Relaxed structures: Pt6CuSb

In Pt6CuSb, every Cu atom was replaced by Ag or Au. Each began in the structure of Pt6CuSb, and the atoms and the lattice relaxed within its symmetry.

Pt6CuSb (Fm-3m), relaxed in LDA (VASP):
{"group": "Fm-3m", "cell": {"a": 7.837}, "sites": [["Cu", "4a", 0, 0, 0], ["Pt", "24d", 0, 0.25, 0.25], ["Sb", "4b", 0, 0, 0.5]]}

Pt6CuSb (Fm-3m), relaxed in r2SCAN+D3(BJ) (our DFT code):
{"group": "Fm-3m", "cell": {"a": 7.873}, "sites": [["Cu", "4a", 0, 0, 0], ["Pt", "24d", 0, 0.25, 0.25], ["Sb", "4b", 0, 0, 0.5]]}

Pt6CuSb (Fm-3m), relaxed in vdW-DF-C09 (SIESTA):
{"group": "Fm-3m", "cell": {"a": 7.912}, "sites": [["Cu", "4a", 0, 0, 0], ["Pt", "24d", 0, 0.25, 0.25], ["Sb", "4b", 0, 0, 0.5]]}

Pt6AgSb (Fm-3m), relaxed in PBEsol (our DFT code):
{"group": "Fm-3m", "cell": {"a": 7.963}, "sites": [["Ag", "4a", 0, 0, 0], ["Pt", "24d", 0, 0.25, 0.25], ["Sb", "4b", 0, 0, 0.5]]}

Pt6AgSb (Fm-3m), relaxed in LDA (VASP):
{"group": "Fm-3m", "cell": {"a": 7.924}, "sites": [["Ag", "4a", 0, 0, 0], ["Pt", "24d", 0, 0.25, 0.25], ["Sb", "4b", 0, 0, 0.5]]}

Pt6AgSb (Fm-3m), relaxed in SG4 (VASP):
{"group": "Fm-3m", "cell": {"a": 7.95}, "sites": [["Ag", "4a", 0, 0, 0], ["Pt", "24d", 0, 0.25, 0.25], ["Sb", "4b", 0, 0, 0.5]]}

Pt6AgSb (Fm-3m), relaxed in r2SCAN+D3(BJ) (our DFT code):
{"group": "Fm-3m", "cell": {"a": 7.968}, "sites": [["Ag", "4a", 0, 0, 0], ["Pt", "24d", 0, 0.25, 0.25], ["Sb", "4b", 0, 0, 0.5]]}

Pt6AgSb (Fm-3m), relaxed in HSE06 (our DFT code):
{"group": "Fm-3m", "cell": {"a": 7.986}, "sites": [["Ag", "4a", 0, 0, 0], ["Pt", "24d", 0, 0.25, 0.25], ["Sb", "4b", 0, 0, 0.5]]}

Pt6AuSb (Fm-3m), relaxed in PBEsol (our DFT code):
{"group": "Fm-3m", "cell": {"a": 7.981}, "sites": [["Au", "4a", 0, 0, 0], ["Pt", "24d", 0, 0.25, 0.25], ["Sb", "4b", 0, 0, 0.5]]}

Pt6AuSb (Fm-3m), relaxed in LDA (VASP):
{"group": "Fm-3m", "cell": {"a": 7.945}, "sites": [["Au", "4a", 0, 0, 0], ["Pt", "24d", 0, 0.25, 0.25], ["Sb", "4b", 0, 0, 0.5]]}

Pt6AuSb (Fm-3m), relaxed in SG4 (VASP):
{"group": "Fm-3m", "cell": {"a": 7.967}, "sites": [["Au", "4a", 0, 0, 0], ["Pt", "24d", 0, 0.25, 0.25], ["Sb", "4b", 0, 0, 0.5]]}

Pt6AuSb (Fm-3m), relaxed in r2SCAN+D3(BJ) (our DFT code):
{"group": "Fm-3m", "cell": {"a": 7.986}, "sites": [["Au", "4a", 0, 0, 0], ["Pt", "24d", 0, 0.25, 0.25], ["Sb", "4b", 0, 0, 0.5]]}

Pt6AuSb (Fm-3m), relaxed in HSE06 (our DFT code):
{"group": "Fm-3m", "cell": {"a": 8.002}, "sites": [["Au", "4a", 0, 0, 0], ["Pt", "24d", 0, 0.25, 0.25], ["Sb", "4b", 0, 0, 0.5]]}

Pt6AuSb (Fm-3m), relaxed in vdW-DF-C09 (SIESTA):
{"group": "Fm-3m", "cell": {"a": 8.017}, "sites": [["Au", "4a", 0, 0, 0], ["Pt", "24d", 0, 0.25, 0.25], ["Sb", "4b", 0, 0, 0.5]]}

Pt6AgSb (Fm-3m), held on the lattice of Pt6CuSb, relaxed in r2SCAN (our DFT code):
{"group": "Fm-3m", "cell": {"a": 7.915}, "sites": [["Ag", "4a", 0, 0, 0], ["Pt", "24d", 0, 0.25, 0.25], ["Sb", "4b", 0, 0, 0.5]]}

Pt6AgSb (Fm-3m), held on the lattice of Pt6CuSb, relaxed in PBEsol (our DFT code):
{"group": "Fm-3m", "cell": {"a": 7.873}, "sites": [["Ag", "4a", 0, 0, 0], ["Pt", "24d", 0, 0.25, 0.25], ["Sb", "4b", 0, 0, 0.5]]}

Pt6AgSb (Fm-3m), held on the lattice of Pt6CuSb, relaxed in LDA (VASP):
{"group": "Fm-3m", "cell": {"a": 7.837}, "sites": [["Ag", "4a", 0, 0, 0], ["Pt", "24d", 0, 0.25, 0.25], ["Sb", "4b", 0, 0, 0.5]]}

Pt6AgSb (Fm-3m), held on the lattice of Pt6CuSb, relaxed in SG4 (VASP):
{"group": "Fm-3m", "cell": {"a": 7.861}, "sites": [["Ag", "4a", 0, 0, 0], ["Pt", "24d", 0, 0.25, 0.25], ["Sb", "4b", 0, 0, 0.5]]}

Pt6AgSb (Fm-3m), held on the lattice of Pt6CuSb, relaxed in r2SCAN+D3(BJ) (our DFT code):
{"group": "Fm-3m", "cell": {"a": 7.873}, "sites": [["Ag", "4a", 0, 0, 0], ["Pt", "24d", 0, 0.25, 0.25], ["Sb", "4b", 0, 0, 0.5]]}

Pt6AgSb (Fm-3m), held on the lattice of Pt6CuSb, relaxed in HSE06 (our DFT code):
{"group": "Fm-3m", "cell": {"a": 7.893}, "sites": [["Ag", "4a", 0, 0, 0], ["Pt", "24d", 0, 0.25, 0.25], ["Sb", "4b", 0, 0, 0.5]]}
